Relaxed point defects in MgZn4O5 (I-4)

Each is one defect in a periodic cell, named by the atoms that it adds and removes. Nearby atoms may have rearranged, and its site needn't be the most stable one. Unless it was free, the lattice is the bulk crystal's, which may come from another functional.

Mg in place of one O atom (Mg9O39Zn32, charge +4), loosely relaxed in r2SCAN:
80
Lattice="-7.198 7.198 0 -7.198 -7.198 0 -7.198 0 9.1067" pbc="T T T"
Zn -11.67 -1.394 0.02
Zn -4.067 -1.38 0.029
Mg -7.18 0.151 0.031
Zn -9.966 1.393 0.026
Mg -6.505 -2.423 0.159
O -8.687 -6.496 1.107
O -5.803 -0.902 1.112
O -4.341 2.157 1.14
O -10.177 -2.12 1.195
O -13.055 -0.695 1.153
O -8.594 0.705 1.184
O -11.465 2.116 1.196
O -7.187 3.575 1.157
O -10.033 4.971 1.18
Mg -10.865 -3.596 2.29
Zn -13.705 -2.178 2.306
Zn -9.395 -0.678 2.301
Zn -12.269 0.667 2.311
Zn -4.983 0.772 2.318
Zn -7.891 2.171 2.332
Mg -10.74 3.551 2.309
Zn -9.339 6.414 2.307
Zn -8.137 -5.342 2.499
Zn -6.262 -1.761 2.848
O -9.422 -4.305 3.411
O -12.267 -2.901 3.434
O -10.829 -0.007 3.427
O -3.585 -0.021 3.426
O -6.467 1.348 3.425
O -13.724 1.443 3.395
O -9.344 2.85 3.446
O -15.111 -1.425 3.464
O -7.97 -1.401 3.474
O -12.146 4.283 3.453
Zn -12.954 -4.368 4.526
Zn -11.523 -1.455 4.539
Zn -8.621 4.289 4.539
Zn -10.113 -5.758 4.613
Zn -8.696 -2.884 4.584
Mg -14.383 -0.004 4.577
Mg -7.268 0.054 4.646
Zn -10.102 1.419 4.563
Zn -13 2.856 4.556
Zn -11.39 5.748 4.64
O -5.779 -0.795 5.61
O -11.545 -5.05 5.747
O -14.395 -3.663 5.688
O -10.132 -2.179 5.713
O -12.96 -0.712 5.693
O -15.817 0.723 5.696
O -8.69 0.725 5.734
O -11.562 2.137 5.653
O -14.427 3.6 5.662
O -10.002 5.007 5.784
Zn -13.668 -2.189 6.622
Zn -12.219 -6.607 6.722
Mg -10.801 -3.599 6.826
Zn -16.575 -0.658 6.795
Zn -9.369 -0.749 6.811
Zn -12.255 0.734 6.814
Zn -15.129 2.197 6.835
Zn -7.958 2.151 6.828
Mg -10.875 3.546 6.752
Zn -13.702 5.007 6.831
O -13.722 -5.886 7.909
O -10.816 0.01 7.949
O -9.414 2.881 7.938
O -12.206 4.333 7.948
O -7.947 -1.482 7.957
O -17.991 -0.014 7.993
O -13.679 1.469 7.956
O -16.609 2.859 7.973
O -12.315 -2.97 8.077
O -14.993 -1.534 8.135
Zn -12.494 -4.841 8.793
Zn -16.445 -2.67 8.798
Mg -7.281 -0.065 9.096
Zn -10.127 1.449 9.099
Zn -12.962 2.92 9.088
Zn -15.794 4.259 9.096

Mg in place of one O atom (Mg9O39Zn32, charge +3, atomic moments summing to 0.5 μB), relaxed in r2SCAN:
80
Lattice="-7.198 7.198 0 -7.198 -7.198 0 -7.198 0 9.1067" pbc="T T T"
Zn -11.646 -1.402 0.009
Zn -4.107 -1.393 0.032
Mg -7.191 0.141 0.024
Zn -9.986 1.396 0.021
Zn -2.921 1.433 0.001
Mg -6.558 -2.468 0.203
O -8.657 -6.467 1.108
O -5.818 -0.886 1.112
O -13.042 -0.697 1.145
O -4.347 2.142 1.14
O -10.196 -2.13 1.201
O -8.601 0.702 1.183
O -11.436 2.109 1.207
O -7.19 3.575 1.152
O -10.033 4.994 1.185
Zn -8.008 -5.135 2.341
Mg -10.863 -3.618 2.297
Zn -13.701 -2.175 2.297
Zn -9.395 -0.694 2.299
Zn -12.262 0.669 2.313
Zn -5.012 0.722 2.296
Zn -7.895 2.166 2.329
Mg -10.745 3.568 2.312
Zn -9.33 6.466 2.294
Zn -6.349 -1.914 2.779
O -9.393 -4.308 3.389
O -12.267 -2.903 3.43
O -15.113 -1.426 3.447
O -10.826 -0.013 3.436
O -3.588 -0.011 3.415
O -6.468 1.358 3.423
O -13.716 1.453 3.387
O -9.344 2.855 3.446
O -7.984 -1.393 3.5
O -12.137 4.291 3.477
Zn -12.949 -4.37 4.53
Zn -11.535 -1.457 4.545
Mg -14.404 0.016 4.547
Zn -8.619 4.299 4.539
Zn -10.081 -5.754 4.579
Zn -8.711 -2.893 4.584
Mg -7.243 0.045 4.64
Zn -10.1 1.421 4.565
Zn -12.995 2.851 4.559
Zn -11.4 5.768 4.63
O -5.766 -0.779 5.634
O -11.522 -5.048 5.725
O -14.391 -3.658 5.689
O -10.146 -2.189 5.724
O -12.983 -0.704 5.677
O -15.823 0.711 5.702
O -8.678 0.719 5.727
O -11.556 2.14 5.665
O -14.429 3.601 5.664
O -10.003 5.016 5.768
Zn -13.669 -2.18 6.646
Zn -12.187 -6.584 6.742
Mg -10.824 -3.608 6.846
Zn -16.528 -0.697 6.833
Zn -9.374 -0.748 6.808
Zn -12.26 0.729 6.812
Zn -7.95 2.149 6.834
Zn -15.141 2.19 6.828
Mg -10.868 3.567 6.754
Zn -13.701 5.015 6.827
O -13.701 -5.892 7.898
O -9.432 2.858 7.918
O -12.218 4.327 7.946
O -7.949 -1.477 7.957
O -17.972 -0.023 7.992
O -10.821 0.001 7.951
O -13.686 1.465 7.952
O -16.607 2.866 7.974
O -12.322 -2.943 8.081
O -15.012 -1.52 8.121
Zn -12.619 -4.786 8.919
Zn -16.346 -2.786 8.917
Mg -7.27 -0.059 9.091
Zn -12.961 2.91 9.087
Zn -15.805 4.27 9.101

Zn in place of one O atom (Mg8O39Zn33, charge +4), loosely relaxed in r2SCAN:
80
Lattice="-7.198 7.198 0 -7.198 -7.198 0 -7.198 0 9.1067" pbc="T T T"
O -8.683 -6.552 1.087
O -12.971 -0.726 1.137
O -5.734 -0.682 1.089
O -8.578 0.773 1.099
O -4.329 2.188 1.1
O -7.192 3.623 1.116
O -10.11 4.96 1.13
O -9.958 -2.186 1.179
O -11.507 2.125 1.173
Zn -8.452 -2.857 2.184
Mg -10.989 -3.597 2.255
Zn -13.74 -2.147 2.292
Zn -9.444 -0.415 2.263
Zn -12.261 0.687 2.284
Zn -5.015 0.802 2.256
Zn -7.866 2.217 2.289
Mg -10.741 3.532 2.29
Zn -9.413 6.359 2.257
Zn -8.09 -5.547 2.529
Zn -6.032 -1.789 2.536
O -9.308 -4.203 3.287
O -12.291 -2.865 3.43
O -7.85 -1.483 3.351
O -15.15 -1.406 3.435
O -10.832 0.002 3.449
O -3.6 0.012 3.396
O -6.468 1.404 3.413
O -9.328 2.853 3.428
O -13.689 1.398 3.45
O -12.131 4.268 3.473
Zn -10.156 -5.797 4.614
Zn -13.01 -4.314 4.555
Zn -11.556 -1.443 4.571
Mg -14.378 -0.062 4.62
Mg -7.187 0.028 4.579
Zn -10.059 1.446 4.588
Zn -12.948 2.839 4.57
Zn -8.622 4.3 4.553
Zn -11.418 5.775 4.64
Zn -8.62 -2.862 4.818
O -15.826 0.784 5.626
O -11.538 -5.012 5.692
O -14.413 -3.617 5.726
O -10.114 -2.15 5.7
O -12.964 -0.747 5.723
O -5.753 -0.739 5.651
O -8.625 0.678 5.678
O -11.526 2.119 5.676
O -14.34 3.59 5.711
O -10.029 5.022 5.756
Zn -12.245 -6.503 6.785
Mg -10.814 -3.578 6.813
Zn -13.672 -2.184 6.825
Zn -9.358 -0.713 6.847
Zn -16.564 -0.624 6.76
Zn -12.237 0.698 6.827
Zn -7.923 2.119 6.808
Mg -10.851 3.55 6.76
Zn -15.106 2.166 6.858
Zn -13.642 5.048 6.858
O -7.909 -1.459 7.949
O -15.101 -1.357 7.944
O -13.667 1.445 7.95
O -9.401 2.839 7.925
O -16.588 2.892 7.923
O -13.698 -5.805 7.979
O -12.26 -2.91 7.987
O -17.986 0.019 7.967
O -10.805 -0.024 7.96
O -12.17 4.329 7.968
Zn -16.169 -2.702 8.633
Zn -12.669 -4.515 8.895
Zn -11.477 -1.464 9.076
Zn -18.798 -1.376 9.055
Mg -14.363 0.045 9.084
Zn -10.133 1.412 9.085
Zn -17.226 1.466 9.081
Zn -12.987 2.9 9.057
Zn -15.839 4.304 9.076
Mg -14.416 7.146 9.091

Zn in place of one O atom (Mg8O39Zn33, charge -2), relaxed in r2SCAN:
80
Lattice="-7.198 7.198 0 -7.198 -7.198 0 -7.198 0 9.1067" pbc="T T T"
Zn -2.913 1.5 0.032
Zn -8.853 -2.563 0.077
Zn -7.059 -3.722 0.959
O -8.695 -6.505 1.146
O -13.071 -0.688 1.135
O -8.514 0.668 1.148
O -11.266 2.001 1.1
O -10.077 4.977 1.136
O -10.313 -2.028 1.222
O -5.702 -0.695 1.158
O -4.339 2.222 1.177
O -7.21 3.595 1.151
Zn -12.262 0.74 2.234
Mg -10.836 3.54 2.208
Mg -10.841 -3.551 2.307
Zn -13.697 -2.156 2.289
Zn -9.402 -0.652 2.317
Zn -5.043 0.765 2.3
Zn -7.925 2.156 2.301
Zn -9.384 6.413 2.263
Zn -6.65 -1.935 2.393
Zn -8.02 -5.225 2.483
O -12.304 4.296 3.294
O -9.448 -4.308 3.449
O -12.26 -2.853 3.442
O -15.135 -1.444 3.436
O -3.608 -0.027 3.405
O -9.403 2.884 3.39
O -10.85 0.049 3.453
O -13.668 1.357 3.494
O -6.481 1.462 3.468
O -8.012 -1.244 3.591
Zn -8.628 -2.856 4.518
Zn -12.964 2.886 4.522
Zn -8.638 4.278 4.542
Zn -11.531 5.682 4.476
Zn -10.088 -5.804 4.558
Zn -12.953 -4.283 4.592
Zn -11.513 -1.416 4.582
Mg -14.362 -0.086 4.598
Zn -10.104 1.47 4.583
Mg -7.224 0.128 4.687
O -5.769 -0.8 5.596
O -15.805 0.698 5.64
O -11.488 -5.033 5.688
O -14.41 -3.591 5.721
O -10.048 -2.131 5.684
O -12.953 -0.75 5.747
O -11.536 2.212 5.722
O -14.401 3.599 5.664
O -10.113 4.989 5.656
O -8.683 0.825 5.774
Zn -12.129 -6.6 6.679
Zn -16.529 -0.761 6.732
Mg -10.677 -3.613 6.753
Zn -9.381 -0.684 6.838
Zn -12.222 0.723 6.824
Zn -15.054 2.119 6.789
Zn -13.722 5.044 6.823
Zn -13.618 -2.226 6.916
Mg -10.815 3.621 6.853
Zn -7.913 2.242 6.963
O -13.639 -6.013 7.73
O -12.063 -2.924 7.891
O -15.103 -1.383 7.926
O -17.945 -0.057 7.915
O -16.495 2.847 7.911
O -12.263 4.329 7.95
O -7.945 -1.431 7.982
O -10.799 0.037 8.009
O -13.658 1.423 7.989
O -16.582 -4.182 8.064
Zn -12.647 -4.655 8.851
Zn -17.083 1.336 9.029
Zn -11.5 -1.476 9.1
Zn -18.86 -1.366 9.076
Mg -14.319 -0.037 9.106
Mg -7.249 0.047 9.087
Zn -12.976 2.894 9.103
Zn -15.837 4.291 9.083

One O vacancy (Mg16O79Zn64, charge +2), relaxed in r2SCAN:
159
Lattice="7.198 -7.198 -9.1067 -7.198 -7.198 -9.1067 7.198 7.198 -9.1067" pbc="T T T"
Zn 6.305 -5.355 -24.789
O 7.922 -5.777 -23.892
Zn 4.285 -5.767 -22.717
Zn 8.64 -4.331 -22.734
O 5.787 -6.466 -21.657
O 4.331 -9.334 -21.642
O 2.879 -5.011 -21.611
O 7.197 -3.6 -21.63
Zn 5.054 -7.895 -20.504
Zn 2.159 -6.466 -20.491
Zn 6.478 -5.038 -20.47
Mg 3.597 -3.585 -20.48
Zn 7.918 -2.162 -20.471
O 2.177 -10.073 -19.363
O 3.607 -7.19 -19.358
O 5.028 -4.307 -19.362
O 2.166 -2.87 -19.36
O 9.368 -2.892 -19.362
O 7.919 -5.774 -19.347
O 6.478 -1.424 -19.347
Zn 1.757 -11.691 -18.466
Zn 2.918 -8.62 -18.214
Mg 0.004 -7.174 -18.213
Mg 7.188 -7.191 -18.214
Zn 4.327 -5.745 -18.207
Zn 1.439 -4.301 -18.222
Zn 8.635 -4.323 -18.215
Zn 5.76 -2.874 -18.215
Zn 10.07 -1.453 -18.209
Zn 2.874 -1.447 -18.198
Mg 7.209 -0.007 -18.214
O 4.311 -9.376 -17.069
O 1.439 -7.91 -17.096
O 5.762 -6.482 -17.081
O 2.887 -5.011 -17.073
O 0 -3.599 -17.067
O 7.198 -3.599 -17.075
O 4.315 -2.163 -17.068
O 11.51 -2.187 -17.074
O 1.421 -0.712 -17.08
O 8.635 -0.717 -17.081
O 5.786 0.712 -17.076
O 12.958 0.712 -17.098
Zn 5.045 -7.922 -15.95
Zn 9.351 0.725 -15.951
Zn 2.18 -6.418 -15.933
Zn -0.733 -5.03 -15.927
Zn 6.474 -5.036 -15.934
Mg 3.606 -3.588 -15.935
Zn 0.732 -2.168 -15.928
Zn 7.922 -2.161 -15.934
Zn 12.216 -0.78 -15.934
Zn 5.051 -0.727 -15.941
Zn 2.176 0.68 -15.934
Zn 0.892 -9.041 -15.681
O -2.179 -11.487 -14.803
O 2.178 -10.109 -14.803
O -0.725 -8.621 -14.784
O 3.583 -7.222 -14.811
O 0.701 -5.788 -14.795
O 7.905 -5.769 -14.788
O -2.176 -4.311 -14.796
O 5.023 -4.319 -14.802
O 2.175 -2.887 -14.796
O 9.373 -2.879 -14.802
O -0.702 -1.41 -14.795
O 6.49 -1.429 -14.787
O 3.607 -0.008 -14.79
O 10.813 0.023 -14.812
O 7.928 1.433 -14.79
Mg 7.182 -7.2 -13.669
Zn 4.315 -5.77 -13.672
Zn 1.429 -4.327 -13.674
Zn 8.635 -4.319 -13.678
Zn -1.43 -2.872 -13.674
Zn 5.761 -2.879 -13.678
Zn 10.081 -1.427 -13.673
Mg 7.214 0.003 -13.669
Zn 4.331 1.441 -13.657
Zn 8.633 2.887 -13.662
Zn -1.444 -10.067 -13.626
Zn 2.912 -8.63 -13.61
Mg -0.037 -7.16 -13.615
Zn -2.903 -5.743 -13.645
Zn 2.902 -1.456 -13.644
Mg 0.036 -0.039 -13.614
O 1.41 -7.931 -12.551
O -2.891 -9.356 -12.513
O 4.319 -9.387 -12.505
O -1.465 -6.466 -12.507
O 5.756 -6.489 -12.528
O 2.866 -5.063 -12.535
O -4.333 -5.011 -12.492
O -0.001 -3.599 -12.52
O 7.198 -3.599 -12.518
O 4.332 -2.188 -12.491
O 1.464 -0.733 -12.507
O 8.64 -0.709 -12.529
O 5.788 0.72 -12.538
O 2.89 2.157 -12.514
O 7.198 3.598 -12.521
Zn -2.172 -7.914 -11.37
Zn 5.04 -7.931 -11.386
Zn -5.031 -6.513 -11.432
Zn 2.144 -6.502 -11.398
Zn -0.728 -5.03 -11.367
Zn 6.468 -5.042 -11.415
Mg -3.561 -3.564 -11.428
Mg 3.561 -3.635 -11.428
Zn 0.728 -2.169 -11.367
Zn 7.93 -2.156 -11.416
Zn 5.031 -0.686 -11.432
Zn 2.172 0.716 -11.37
Zn 6.487 2.162 -11.379
Mg 3.601 3.584 -11.374
Zn 7.91 5.034 -11.38
O 3.592 -7.207 -10.252
O 5.021 -4.323 -10.257
O 5.032 2.869 -10.253
O -3.622 -7.183 -10.232
O 0.713 -5.775 -10.246
O 7.888 -5.778 -10.239
O -2.189 -4.301 -10.247
O 2.19 -2.897 -10.247
O -0.712 -1.424 -10.246
O 6.51 -1.421 -10.239
O 3.623 -0.015 -10.231
O 7.921 1.435 -10.233
O 6.476 5.762 -10.234
Zn 5.443 -2.707 -9.36
Zn -2.82 -5.78 -9.108
Zn 4.28 -5.776 -9.108
Zn 1.431 -4.331 -9.116
Zn -1.432 -2.867 -9.115
Zn 2.82 -1.418 -9.108
Zn 4.323 1.447 -9.091
Zn 5.759 4.3 -9.116
Mg 7.194 7.173 -9.108
O 2.887 -5.02 -7.963
O 0 -3.599 -7.976
O 1.413 -0.713 -7.969
O 5.777 0.712 -7.973
O 2.883 2.163 -7.961
O -4.311 -5.039 -7.944
O 4.312 -2.161 -7.945
Zn -0.702 -5.038 -6.821
Mg -3.574 -3.603 -6.829
Mg 3.574 -3.595 -6.829
Zn 0.702 -2.16 -6.821
Zn 5.021 -0.68 -6.828
Zn 2.146 0.727 -6.834
Mg 3.592 3.589 -6.828
O -2.163 -4.322 -5.702
O 2.163 -2.877 -5.702
O -0.73 -1.434 -5.683
O 3.59 0.007 -5.683
Zn -1.435 -2.889 -4.556
Zn 2.866 -1.441 -4.55
O 1.41 -0.721 -3.431

One Mg vacancy (Mg15O80Zn64, charge -2), relaxed in r2SCAN:
159
Lattice="7.198 -7.198 -9.1067 -7.198 -7.198 -9.1067 7.198 7.198 -9.1067" pbc="T T T"
O 7.927 -5.746 -23.881
Zn 4.33 -5.775 -22.796
Zn 8.659 -4.313 -22.775
O 4.3 -9.382 -21.606
O 5.778 -6.49 -21.644
O 2.901 -5.042 -21.631
O 7.222 -3.592 -21.617
Mg 3.57 -10.814 -20.48
Zn 5.037 -7.923 -20.507
Zn 2.157 -6.476 -20.499
Zn 6.487 -5.044 -20.5
Mg 3.612 -3.611 -20.501
Zn 7.945 -2.153 -20.475
O 3.611 -7.181 -19.353
O 5.047 -4.317 -19.367
O 2.201 -2.9 -19.377
O 9.386 -2.883 -19.351
O 2.18 -10.046 -19.346
O 7.918 -5.772 -19.344
O 6.504 -1.428 -19.344
Zn 1.423 -11.551 -18.212
Zn 2.881 -8.623 -18.207
Zn 4.324 -5.742 -18.205
Zn 1.432 -4.29 -18.226
Zn 8.653 -4.321 -18.221
Zn 5.772 -2.877 -18.22
Zn 2.844 -1.421 -18.214
Zn 10.105 -1.429 -18.201
Mg 7.199 0.001 -18.204
O 0.008 -10.766 -17.063
O 4.319 -9.349 -17.059
O 1.43 -7.892 -17.083
O 5.775 -6.479 -17.082
O 2.886 -5.01 -17.075
O -0.006 -3.628 -17.063
O 7.214 -3.608 -17.074
O 4.35 -2.176 -17.08
O 11.496 -2.199 -17.051
O 8.629 -0.72 -17.084
O 5.769 0.723 -17.085
O 1.576 -0.793 -16.969
O 12.82 0.798 -16.969
Zn -0.701 -12.26 -15.966
Zn 2.154 -6.45 -15.951
Zn 0.701 -2.133 -15.968
Zn 12.274 -0.717 -15.991
Zn 2.123 0.72 -15.989
Zn 0.732 -9.347 -15.931
Zn 5.045 -7.908 -15.927
Zn -0.732 -5.047 -15.931
Zn 6.473 -5.034 -15.92
Mg 3.582 -3.568 -15.947
Zn 7.92 -2.154 -15.927
Zn 5.01 -0.711 -15.948
Zn 9.387 0.717 -15.949
O -2.162 -11.494 -14.784
O 2.18 -10.065 -14.806
O -0.709 -8.622 -14.787
O 3.594 -7.174 -14.81
O 0.709 -5.772 -14.786
O 7.906 -5.777 -14.784
O -2.179 -4.329 -14.806
O 5.014 -4.298 -14.821
O 2.163 -2.899 -14.784
O 9.354 -2.9 -14.797
O -0.729 -1.449 -14.775
O 6.478 -1.412 -14.804
O 3.617 0.035 -14.778
O 10.78 -0.032 -14.779
O 7.919 1.415 -14.804
Zn -1.421 -10.082 -13.66
Zn 2.886 -8.618 -13.66
Mg 0 -7.197 -13.66
Zn -2.885 -5.776 -13.66
Zn 4.315 -5.736 -13.652
Zn 1.421 -4.311 -13.66
Zn -1.461 -2.882 -13.668
Zn 5.745 -2.86 -13.677
Zn 2.869 -1.421 -13.69
Mg 0 0.001 -13.693
Mg 7.199 0.002 -13.66
Zn 8.652 2.863 -13.677
Zn 8.621 -4.329 -13.631
Zn 10.061 -1.453 -13.644
Zn 4.337 1.455 -13.643
O -2.867 -9.376 -12.513
O 4.299 -9.359 -12.536
O 1.425 -7.906 -12.534
O -1.425 -6.488 -12.534
O 5.748 -6.468 -12.546
O -4.298 -5.035 -12.536
O 2.868 -5.018 -12.514
O -0.023 -3.604 -12.51
O 7.166 -3.58 -12.542
O 4.298 -2.154 -12.524
O 1.421 -0.706 -12.537
O 8.613 -0.719 -12.517
O 5.786 0.722 -12.516
O 2.9 2.186 -12.499
O 7.232 3.583 -12.541
Zn -2.15 -7.929 -11.388
Zn 5.066 -7.898 -11.353
Zn -5.064 -6.497 -11.353
Zn 2.15 -6.466 -11.389
Zn -0.746 -5.043 -11.369
Mg 3.587 -3.585 -11.395
Zn 0.712 -2.153 -11.394
Zn 7.914 -2.187 -11.372
Zn 5.043 -0.72 -11.393
Zn 2.163 0.727 -11.401
Zn 6.486 2.19 -11.371
Mg 3.63 3.618 -11.373
Zn 6.481 -5.074 -11.331
Zn 7.917 5.078 -11.329
O 7.993 -5.622 -10.351
O -3.569 -7.203 -10.257
O 3.57 -7.19 -10.258
O 4.999 -4.296 -10.271
O 2.153 -2.878 -10.262
O 6.405 5.626 -10.349
O 0.695 -5.768 -10.238
O -2.186 -4.312 -10.245
O -0.717 -1.423 -10.238
O 6.478 -1.429 -10.236
O 3.59 -0.014 -10.247
O 7.921 1.431 -10.235
O 5.021 2.85 -10.241
Zn -2.906 -5.765 -9.094
Zn 4.355 -5.773 -9.109
Zn 1.427 -4.317 -9.115
Zn -1.453 -2.874 -9.115
Zn 5.768 -2.905 -9.12
Zn 2.877 -1.452 -9.1
Mg 0.001 0.001 -9.107
Mg 7.199 0.001 -9.116
Zn 4.32 1.429 -9.1
Zn 5.776 4.355 -9.105
O 2.85 -5.018 -7.975
O -0.014 -3.587 -7.968
O 4.315 -2.186 -7.97
O 1.426 -0.718 -7.976
O 5.77 0.696 -7.976
O 2.881 2.152 -7.953
O -4.297 -4.997 -7.943
Zn -0.72 -5.041 -6.822
Mg -3.585 -3.585 -6.819
Mg 3.617 -3.627 -6.841
Zn 0.727 -2.16 -6.813
Zn 5.044 -0.745 -6.845
Zn 2.154 0.712 -6.82
Mg 3.586 3.587 -6.82
O -2.154 -4.297 -5.69
O 2.186 -2.898 -5.715
O -0.707 -1.42 -5.676
O 3.605 -0.023 -5.703
Zn -1.422 -2.868 -4.524
Zn 2.884 -1.461 -4.546
Mg 0.001 0.001 -4.522
O 1.451 -0.728 -3.44

One Zn vacancy (Mg16O80Zn63, charge -2), relaxed in r2SCAN:
159
Lattice="7.198 -7.198 -9.1067 -7.198 -7.198 -9.1067 7.198 7.198 -9.1067" pbc="T T T"
O 7.893 -5.8 -23.881
Mg 7.174 -7.216 -22.766
Zn 8.636 -4.323 -22.822
Zn 4.298 -5.779 -22.749
O 4.332 -9.393 -21.638
O 5.756 -6.499 -21.626
O 2.869 -5.036 -21.604
O 7.204 -3.607 -21.645
Mg 3.578 -10.816 -20.464
Zn 5 -7.939 -20.489
Zn 2.153 -6.516 -20.49
Zn 6.469 -5.038 -20.501
Mg 3.603 -3.604 -20.495
Zn 7.931 -2.174 -20.503
O 2.251 -9.916 -19.477
O 5.039 -4.298 -19.358
O 2.182 -2.887 -19.357
O 9.379 -2.892 -19.362
O 6.51 -1.434 -19.354
O 3.611 -7.16 -19.333
O 7.903 -5.766 -19.347
Mg 0.015 -14.374 -18.21
Zn 2.853 -8.673 -18.204
Mg 7.185 -7.194 -18.215
Zn 4.33 -5.741 -18.197
Zn 1.448 -4.331 -18.235
Zn 8.639 -4.324 -18.219
Zn 5.762 -2.86 -18.215
Zn 2.876 -1.413 -18.221
Zn 10.095 -1.449 -18.207
Mg 7.218 -0.007 -18.218
O 1.432 -7.885 -17.065
O 5.78 -6.462 -17.07
O 2.889 -5.007 -17.063
O 0.004 -3.628 -17.076
O 7.206 -3.59 -17.073
O 4.314 -2.157 -17.075
O 11.509 -2.198 -17.055
O 1.424 -0.743 -17.076
O 8.645 -0.724 -17.085
O 5.809 0.706 -17.095
O 12.957 0.684 -17.065
O -0.145 -10.73 -16.958
O 4.324 -9.34 -17.044
Zn -0.698 -12.231 -15.959
Mg 3.58 -10.795 -15.956
Zn 0.725 -9.382 -15.966
Zn 5.015 -0.682 -15.954
Zn 2.14 0.75 -15.975
Zn 5.046 -7.903 -15.928
Zn 2.164 -6.464 -15.946
Zn -0.718 -5.069 -15.938
Zn 6.486 -5.024 -15.913
Mg 3.596 -3.576 -15.941
Zn 0.714 -2.171 -15.944
Zn 7.925 -2.148 -15.917
Zn 12.227 -0.735 -15.931
Zn 9.356 0.72 -15.934
O -2.198 -11.549 -14.786
O 2.181 -10.056 -14.794
O -0.711 -8.603 -14.773
O 3.602 -7.175 -14.795
O 0.72 -5.767 -14.784
O 7.922 -5.764 -14.783
O -2.167 -4.343 -14.818
O 5.019 -4.296 -14.816
O 2.16 -2.892 -14.804
O 9.366 -2.897 -14.801
O -0.719 -1.455 -14.791
O 6.47 -1.416 -14.808
O 3.585 -0.027 -14.774
O 10.783 -0.025 -14.788
O 7.905 1.439 -14.801
Zn -1.429 -10.093 -13.716
Zn 2.902 -8.629 -13.657
Mg 0.022 -7.202 -13.655
Zn -2.868 -5.787 -13.653
Zn 1.44 -4.322 -13.659
Zn -1.444 -2.91 -13.672
Zn 5.746 -2.857 -13.671
Mg 7.178 0.013 -13.674
Zn 4.303 1.449 -13.694
Zn 8.641 2.875 -13.665
Zn 4.328 -5.737 -13.647
Zn 8.633 -4.317 -13.629
Zn 10.058 -1.461 -13.619
Zn 2.855 -1.445 -13.646
O 8.595 -0.698 -12.557
O -2.861 -9.391 -12.526
O 4.329 -9.353 -12.499
O 1.449 -7.91 -12.519
O -1.407 -6.491 -12.53
O 5.753 -6.474 -12.547
O -4.291 -5.041 -12.534
O 2.878 -5.023 -12.509
O -0.001 -3.611 -12.517
O 7.17 -3.583 -12.539
O 4.295 -2.172 -12.514
O 1.402 -0.724 -12.521
O 5.751 0.73 -12.543
O 2.875 2.18 -12.529
O 7.212 3.608 -12.509
Zn -2.141 -7.939 -11.406
Zn 5.081 -7.897 -11.376
Zn -5.042 -6.457 -11.357
Zn 2.183 -6.48 -11.375
Zn -0.721 -5.053 -11.365
Mg 3.59 -3.594 -11.378
Zn 0.689 -2.161 -11.368
Zn 5.032 -0.715 -11.403
Zn 2.141 0.735 -11.413
Zn 6.479 2.159 -11.387
Mg 3.605 3.6 -11.398
Zn 7.931 5.068 -11.363
Zn 6.517 -5.023 -11.33
Zn 7.93 -2.193 -11.338
O 7.847 -5.931 -10.366
O -3.561 -7.214 -10.27
O -2.154 -4.325 -10.257
O 5.004 -4.313 -10.264
O 2.15 -2.884 -10.258
O 6.452 -1.42 -10.257
O 3.574 0.006 -10.267
O 5.02 2.871 -10.259
O 3.616 -7.203 -10.232
O 0.734 -5.772 -10.235
O -0.735 -1.427 -10.228
O 7.904 1.419 -10.238
O 6.477 5.736 -10.208
Zn 4.347 -5.75 -9.093
Zn -2.922 -5.747 -9.087
Zn 1.435 -4.315 -9.099
Zn -1.473 -2.885 -9.105
Zn 5.804 -2.908 -9.119
Zn 2.865 -1.436 -9.112
Mg 7.203 -0.027 -9.116
Zn 4.316 1.425 -9.114
Zn 5.756 4.297 -9.102
O 2.884 -5.036 -7.963
O -0.005 -3.586 -7.967
O 4.282 -2.164 -7.984
O 1.416 -0.704 -7.981
O 5.769 0.703 -7.995
O 2.883 2.16 -7.964
O -4.161 -5.109 -7.831
Zn 5.06 -0.756 -6.856
Zn -0.751 -5.032 -6.832
Mg 3.62 -3.606 -6.844
Zn 0.728 -2.152 -6.819
Zn 2.163 0.712 -6.824
Mg 3.592 3.579 -6.819
O -2.158 -4.276 -5.679
O 2.179 -2.901 -5.716
O -0.697 -1.404 -5.675
O 3.615 -0.017 -5.708
Zn 2.898 -1.461 -4.558
Zn -1.422 -2.855 -4.549
Mg 0.017 0.016 -4.522
O 1.461 -0.745 -3.45
